Relaxed structures from a DFT study of these cases:
- an inhibitor layer of methanethiol (bound by MeSH → CH3S* + ½ H2) on bare W(110)
- a full inhibitor layer of methanethiol (bound by MeSH → CH3S* + ½ H2) on bare W(110)

They can include metastable forms and reference structures, such as a clean host or a free molecule. Learned potentials proposed many of the starting structures, and made any amorphous part.

A slab (C11H33S11W84), relaxed in r2SCAN+rVV10 with the first 42 atoms held:
139
Lattice="12.9382 0 0 -5.9863 11.47 0 0 0 22.5" pbc="T T F"
W 3.862 0.273 6
W 11.586 0.819 6
W 6.373 1.365 6
W 1.159 1.912 6
W 8.883 2.458 6
W 3.669 3.004 6
W -1.545 3.55 6
W 6.179 4.096 6
W 0.965 4.643 6
W 8.69 5.189 6
W 3.476 5.735 6
W -1.738 6.281 6
W 5.986 6.827 6
W 0.772 7.374 6
W 8.497 7.92 6
W 3.283 8.466 6
W -1.931 9.012 6
W 5.793 9.558 6
W 0.579 10.104 6
W -4.635 10.651 6
W 3.09 11.197 6
W 0 0 8.235
W 7.724 0.546 8.235
W 2.51 1.092 8.235
W 10.235 1.639 8.235
W 5.021 2.185 8.235
W -0.193 2.731 8.235
W 7.531 3.277 8.235
W 2.317 3.823 8.235
W 10.042 4.37 8.235
W 4.828 4.916 8.235
W -0.386 5.462 8.235
W 7.338 6.008 8.235
W 2.124 6.554 8.235
W -3.09 7.101 8.235
W 4.635 7.647 8.235
W -0.579 8.193 8.235
W 7.145 8.739 8.235
W 1.931 9.285 8.235
W -3.283 9.832 8.235
W 4.441 10.378 8.235
W -0.772 10.924 8.235
W 11.599 0.808 10.447
W 8.897 2.46 10.408
W 3.438 5.749 10.414
W 5.793 9.567 10.444
W -4.607 10.629 10.436
W 3.88 0.286 10.492
W 6.383 1.391 10.51
W 1.169 1.912 10.47
W 3.673 3.019 10.472
W -1.523 3.547 10.469
W 6.178 4.094 10.483
W 0.948 4.643 10.474
W 8.682 5.18 10.493
W -1.75 6.294 10.46
W 5.975 6.812 10.505
W 0.748 7.404 10.467
W 8.471 7.907 10.452
W 3.284 8.491 10.484
W -1.938 8.995 10.462
W 0.568 10.098 10.498
W 3.089 11.18 10.487
W 10.205 1.623 12.549
W 2.134 6.571 12.575
W -3.087 7.085 12.636
W 4.653 7.742 12.612
W -3.291 9.811 12.65
W -0.793 10.891 12.623
W -5.954 11.406 12.555
W 7.718 0.569 12.662
W 2.561 1.083 12.673
W 5.09 2.254 12.744
W -0.214 2.656 12.743
W 7.79 3.246 12.714
W 2.265 3.716 12.664
W 10.116 4.387 12.67
W 4.581 5.011 12.69
W -0.326 5.406 12.653
W 7.29 6.013 12.718
W 7.157 8.727 12.673
W -0.596 8.137 12.774
W 1.946 9.304 12.823
W 4.468 10.423 12.778
S 6.146 4.109 14.179
S 11.679 0.913 14.307
S 6.013 0.807 14.449
S 3.64 6.369 14.42
S 0.627 4.144 14.481
S -1.818 6.887 14.666
S 7.586 7.566 14.731
S 0.411 9.122 14.735
S -3.103 11.148 14.696
S 9.306 3.364 14.765
S 3.493 9.597 14.832
H -5.369 10.588 15.405
H 8.894 0.414 15.522
H 1.06 6.917 15.544
H 5.344 7.886 15.721
H 8.459 5.465 15.751
C -4.443 10.856 15.912
C 6.062 3.812 15.972
C 0.911 7.893 16.002
H -1.905 8.979 15.98
C 2.875 10.894 15.98
C 9.069 4.632 16.097
C 6.349 7.71 16.094
H -3.377 7.973 16.135
C -2.289 7.969 16.112
C 5.612 0.553 16.241
C 11.637 0.935 16.155
H 6.771 3.016 16.182
H 5.044 3.503 16.195
H -0.994 3.721 16.228
C 0.052 4.024 16.237
C 3.541 6.022 16.23
H 1.846 10.637 16.224
H 10.059 5.008 16.349
H 4.691 1.098 16.435
H 10.766 1.517 16.45
H 2.742 5.291 16.358
H 1.84 8.26 16.435
H -0.513 10.958 16.41
H 1.427 0.293 16.504
H -0.381 1.391 16.502
H 6.34 4.716 16.507
H 5.583 11.372 16.49
H 4.488 5.625 16.571
H -4.123 10.038 16.559
H 0.16 5.014 16.683
H 6.396 6.824 16.729
H 3.316 6.95 16.749
H 6.672 8.573 16.681
H 6.441 0.939 16.833
H 0.675 3.298 16.758
H 0.141 7.857 16.769
H 3.484 10.857 16.884
H 8.628 4.142 16.966
H -1.893 7.504 17.015
